Relaxed structures from a DFT study of B on C's site next to interstitial F in SiC (P63mc); 4H polytype

They can include metastable forms, forms that only their symmetry keeps from distorting, and reference structures, such as a clean host or a free molecule. Many lattices were held, and may come from another functional. Learned potentials proposed many of the starting structures, and made any amorphous part.

A supercell with the defect (1 B, 47 C, 1 F and 48 Si atoms), relaxed in r2SCAN:
97
Lattice="9.2337 5.3311 0 -9.2337 5.3311 0 0 5.3311 10.0772" pbc="T T T"
Si -4.616 2.666 0.003
Si -1.539 2.664 0.007
Si 1.538 2.666 0.004
Si -6.165 5.328 0.004
Si -3.091 5.34 0.008
Si 0.012 5.34 0.008
Si 3.086 5.328 0.004
F -1.535 8.479 0.917
C -1.54 2.661 1.896
C 1.54 2.652 1.889
C -6.164 5.318 1.89
C -3.101 5.301 1.894
C 0.021 5.303 1.894
C 3.085 5.318 1.89
C 6.162 5.329 1.905
C -4.635 7.991 1.879
C 1.556 7.992 1.877
C 4.614 7.983 1.889
C -0.007 10.66 1.904
B -1.541 7.995 2.315
Si 0.005 1.774 2.515
Si -4.63 4.421 2.512
Si -1.539 4.443 2.519
Si 1.551 4.421 2.512
Si 4.629 4.431 2.526
Si -6.16 7.098 2.506
Si 3.081 7.098 2.505
Si 6.151 7.105 2.515
Si 1.528 9.763 2.526
Si -3.16 7.055 2.604
Si 0.083 7.057 2.604
Si -1.539 9.869 2.731
C -1.538 4.449 4.419
C 1.544 4.44 4.407
C -6.147 7.103 4.4
C 3.07 7.103 4.399
C 6.15 7.115 4.418
C -4.612 9.771 4.424
C 1.536 9.771 4.424
C 4.613 9.771 4.407
C 0.007 12.446 4.418
C -3.105 7.101 4.484
C 0.029 7.102 4.485
C -1.538 9.847 4.576
Si -3.087 5.336 5.038
Si 0.009 5.336 5.038
Si 3.076 5.332 5.032
Si -7.676 7.994 5.011
Si 4.598 7.994 5.01
Si 7.695 7.999 5.027
Si 3.079 10.663 5.033
Si -4.626 7.997 5.061
Si -1.539 8.012 5.065
Si 1.549 7.998 5.061
Si -3.101 10.685 5.08
Si 0.023 10.686 5.081
C 0.003 5.349 6.904
C -4.622 8.003 6.944
C 1.543 8.004 6.945
C 4.583 7.987 6.884
C -6.163 10.666 6.925
C -3.108 10.663 6.948
C 0.028 10.664 6.949
C 3.083 10.666 6.925
C 6.151 10.679 6.905
C -1.54 13.329 6.948
C 1.57 13.318 6.884
C -1.54 7.998 6.952
Si 6.08 8.918 7.461
Si -1.541 11.496 7.511
Si 0.073 14.249 7.461
Si -1.54 6.217 7.556
Si 1.538 6.228 7.561
Si -6.152 8.893 7.559
Si -3.084 8.883 7.574
Si 0.004 8.883 7.574
Si 3.072 8.893 7.56
Si -4.635 11.558 7.564
Si 1.554 11.558 7.564
Si 4.615 11.558 7.561
C 6.077 8.912 9.301
C 0.078 14.245 9.299
C -1.54 11.531 9.41
Si -1.539 13.354 9.428
C -1.54 6.213 9.452
C 1.532 6.222 9.458
C -6.154 8.887 9.452
C -3.077 8.891 9.464
C -0.002 8.891 9.464
C 3.074 8.887 9.453
C -4.629 11.553 9.454
C 1.549 11.554 9.455
C 4.622 11.552 9.457
Si 4.614 7.994 10.062
Si 6.16 10.653 10.072
Si 1.541 13.326 10.061
Si -0.005 15.984 10.072

A supercell with the defect (1 B, 47 C, 1 F and 48 Si atoms), relaxed in HSE06:
97
Lattice="9.2337 5.3311 0 -9.2337 5.3311 0 0 5.3311 10.0772" pbc="T T T"
Si -4.616 2.666 0.003
Si -1.539 2.664 0.006
Si 1.538 2.666 0.003
Si -6.165 5.328 0.004
Si -3.091 5.339 0.006
Si 0.012 5.339 0.006
Si 3.086 5.328 0.004
F -1.532 8.471 0.922
C -1.54 2.661 1.896
C 1.54 2.652 1.889
C -6.164 5.318 1.891
C -3.101 5.301 1.894
C 0.021 5.303 1.895
C 3.085 5.319 1.891
C 6.162 5.329 1.905
C -4.636 7.99 1.879
C 1.556 7.992 1.877
C 4.614 7.983 1.889
C -0.007 10.661 1.904
B -1.541 7.996 2.31
Si 0.005 1.774 2.515
Si -4.63 4.421 2.512
Si -1.539 4.443 2.52
Si 1.551 4.421 2.512
Si 4.628 4.431 2.526
Si -6.161 7.098 2.506
Si 3.081 7.098 2.505
Si 6.151 7.105 2.515
Si 1.528 9.763 2.526
Si -3.161 7.054 2.606
Si 0.084 7.056 2.607
Si -1.539 9.871 2.732
C -1.538 4.449 4.419
C 1.544 4.44 4.407
C -6.147 7.103 4.4
C 3.07 7.103 4.399
C 6.15 7.115 4.417
C -4.613 9.771 4.425
C 1.536 9.771 4.424
C 4.613 9.771 4.407
C 0.007 12.446 4.417
C -3.105 7.102 4.485
C 0.029 7.102 4.487
C -1.538 9.848 4.578
Si -3.086 5.336 5.038
Si 0.009 5.336 5.038
Si 3.076 5.332 5.032
Si -7.676 7.994 5.011
Si 4.598 7.994 5.01
Si 7.695 7.999 5.026
Si 3.079 10.663 5.032
Si -4.627 7.997 5.062
Si -1.539 8.012 5.063
Si 1.55 7.998 5.062
Si -3.102 10.686 5.08
Si 0.024 10.686 5.08
C 0.003 5.349 6.904
C -4.623 8.003 6.945
C 1.544 8.004 6.946
C 4.583 7.987 6.885
C -6.163 10.666 6.925
C -3.109 10.663 6.948
C 0.029 10.664 6.949
C 3.083 10.666 6.926
C 6.151 10.68 6.905
C -1.54 13.329 6.947
C 1.571 13.318 6.884
C -1.54 7.998 6.951
Si 6.081 8.918 7.46
Si -1.54 11.497 7.509
Si 0.072 14.249 7.459
Si -1.54 6.218 7.556
Si 1.538 6.227 7.561
Si -6.152 8.893 7.559
Si -3.084 8.883 7.573
Si 0.003 8.883 7.573
Si 3.072 8.893 7.56
Si -4.636 11.558 7.564
Si 1.555 11.559 7.564
Si 4.615 11.558 7.561
C 6.079 8.912 9.303
C 0.076 14.244 9.299
C -1.54 11.53 9.407
Si -1.539 13.354 9.432
C -1.54 6.214 9.452
C 1.532 6.222 9.458
C -6.154 8.887 9.452
C -3.078 8.891 9.463
C -0.002 8.891 9.464
C 3.075 8.888 9.453
C -4.629 11.554 9.454
C 1.549 11.554 9.455
C 4.622 11.552 9.457
Si 4.613 7.994 10.062
Si 6.161 10.653 10.072
Si 1.542 13.326 10.061
Si -0.005 15.984 10.071

A supercell with the defect (1 B, 47 C, 1 F and 48 Si atoms), relaxed in PBEsol:
97
Lattice="9.2337 5.3311 0 -9.2337 5.3311 0 0 5.3311 10.0772" pbc="T T T"
Si -1.539 2.662 0.008
Si 1.537 2.665 0.004
Si -6.165 5.327 0.005
Si -3.091 5.337 0.008
Si 0.013 5.338 0.008
Si 3.087 5.327 0.005
Si 4.619 7.996 0.003
F -1.522 8.51 0.921
C -1.54 2.66 1.897
C 1.539 2.65 1.89
C -6.165 5.317 1.891
C -3.102 5.298 1.895
C 0.021 5.3 1.895
C 3.085 5.317 1.891
C 6.162 5.328 1.906
C -4.638 7.991 1.878
C 1.555 7.993 1.876
C 4.613 7.981 1.89
C -0.009 10.66 1.905
B -1.542 7.997 2.303
Si 0.004 1.773 2.516
Si -4.632 4.419 2.513
Si -1.539 4.442 2.52
Si 1.552 4.419 2.513
Si 4.629 4.431 2.527
Si -6.161 7.096 2.506
Si 3.08 7.096 2.505
Si 6.151 7.105 2.516
Si 1.526 9.762 2.527
Si -3.163 7.053 2.598
Si 0.085 7.055 2.601
Si -1.54 9.876 2.738
C -1.538 4.448 4.42
C 1.544 4.44 4.406
C -6.145 7.102 4.398
C 3.069 7.103 4.397
C 6.15 7.115 4.419
C -4.613 9.771 4.424
C 1.536 9.771 4.424
C 4.613 9.772 4.407
C 0.007 12.447 4.418
C -3.103 7.104 4.48
C 0.028 7.104 4.483
C -1.538 9.85 4.584
Si -3.086 5.337 5.035
Si 0.009 5.336 5.036
Si 3.076 5.332 5.032
Si -7.675 7.994 5.009
Si 4.597 7.994 5.009
Si 7.695 7.999 5.03
Si 3.08 10.663 5.033
Si -4.626 7.997 5.061
Si -1.538 8.013 5.058
Si 1.55 7.998 5.062
Si -3.104 10.687 5.083
Si 0.027 10.688 5.083
C 0.002 5.351 6.903
C -4.622 8.002 6.944
C -1.54 7.998 6.949
C 1.543 8.003 6.945
C 4.581 7.985 6.883
C -6.164 10.665 6.925
C 3.084 10.666 6.925
C 6.151 10.682 6.904
C 1.573 13.316 6.882
C -3.111 10.662 6.952
C 0.031 10.663 6.952
C -1.54 13.328 6.955
Si 6.077 8.919 7.457
Si -1.541 11.493 7.512
Si 0.076 14.25 7.455
Si -1.541 6.218 7.556
Si 1.537 6.227 7.561
Si -6.152 8.893 7.56
Si -3.084 8.881 7.573
Si 0.003 8.882 7.574
Si 3.071 8.894 7.561
Si -4.637 11.558 7.567
Si 1.556 11.559 7.567
Si 4.615 11.558 7.562
C 6.074 8.913 9.304
C 0.083 14.246 9.297
C -1.54 11.527 9.415
Si -1.538 13.354 9.413
C -1.54 6.212 9.453
C 1.531 6.221 9.458
C -6.153 8.887 9.452
C -3.077 8.89 9.464
C -0.003 8.89 9.465
C 3.074 8.887 9.453
C -4.63 11.553 9.457
C 1.549 11.553 9.457
C 4.622 11.551 9.458
Si 4.613 7.995 10.063
Si 6.16 10.652 10.074
Si 1.542 13.327 10.061
Si -0.004 15.983 10.073

A supercell with the defect (1 B, 47 C, 1 F and 48 Si atoms), relaxed in RPBE:
97
Lattice="9.2337 5.3311 0 -9.2337 5.3311 0 0 5.3311 10.0772" pbc="T T T"
Si -4.615 2.666 0.003
Si -1.539 2.663 0.007
Si 1.537 2.666 0.003
Si -6.165 5.328 0.004
Si -3.091 5.338 0.007
Si 0.012 5.339 0.007
Si 3.086 5.328 0.005
F -1.525 8.487 0.92
C -1.54 2.661 1.897
C 1.539 2.651 1.89
C -6.165 5.317 1.891
C -3.101 5.3 1.894
C 0.021 5.302 1.894
C 3.085 5.317 1.891
C 6.162 5.329 1.905
C -4.636 7.991 1.878
C 1.554 7.992 1.876
C 4.614 7.982 1.89
C -0.009 10.66 1.904
B -1.542 7.992 2.322
Si 0.004 1.773 2.516
Si -4.631 4.42 2.512
Si -1.539 4.442 2.52
Si 1.552 4.421 2.512
Si 4.629 4.431 2.527
Si -6.16 7.097 2.505
Si 3.08 7.097 2.505
Si 6.151 7.105 2.516
Si 1.526 9.763 2.526
Si -3.164 7.052 2.604
Si 0.086 7.054 2.607
Si -1.54 9.874 2.736
C -1.538 4.448 4.42
C 1.544 4.44 4.406
C -6.146 7.103 4.398
C 3.069 7.103 4.397
C 6.15 7.115 4.418
C -4.613 9.771 4.424
C 1.536 9.771 4.424
C 4.613 9.772 4.406
C 0.007 12.447 4.418
C -3.105 7.103 4.484
C 0.029 7.103 4.487
C -1.538 9.85 4.583
Si -3.086 5.336 5.037
Si 0.009 5.335 5.037
Si 3.076 5.332 5.032
Si -7.675 7.994 5.009
Si 4.597 7.995 5.008
Si 7.695 7.999 5.029
Si 3.08 10.663 5.032
Si -4.627 7.998 5.062
Si -1.538 8.013 5.059
Si 1.551 7.998 5.063
Si -3.104 10.687 5.081
Si 0.027 10.688 5.082
C 0.002 5.351 6.903
C -4.623 8.003 6.945
C 1.544 8.004 6.946
C 4.581 7.985 6.883
C -6.164 10.666 6.925
C 3.084 10.666 6.925
C 6.152 10.682 6.904
C 1.573 13.316 6.882
C -1.54 7.999 6.95
C -3.111 10.662 6.95
C 0.032 10.663 6.951
C -1.541 13.328 6.955
Si 6.077 8.919 7.457
Si -1.541 11.491 7.51
Si 0.076 14.251 7.455
Si -1.54 6.218 7.557
Si 1.537 6.228 7.562
Si -6.152 8.893 7.56
Si -3.084 8.882 7.574
Si 0.003 8.882 7.574
Si 3.072 8.894 7.561
Si -4.637 11.558 7.566
Si 1.556 11.559 7.566
Si 4.615 11.558 7.562
C 6.073 8.914 9.303
C 0.084 14.247 9.297
C -1.54 11.525 9.41
Si -1.538 13.353 9.405
C -1.54 6.213 9.453
C 1.532 6.222 9.458
C -6.153 8.887 9.452
C -3.077 8.89 9.464
C -0.003 8.89 9.465
C 3.074 8.888 9.453
C -4.63 11.553 9.456
C 1.549 11.554 9.456
C 4.622 11.552 9.458
Si 4.613 7.995 10.063
Si 6.159 10.653 10.073
Si 1.542 13.327 10.061
Si -0.004 15.984 10.072
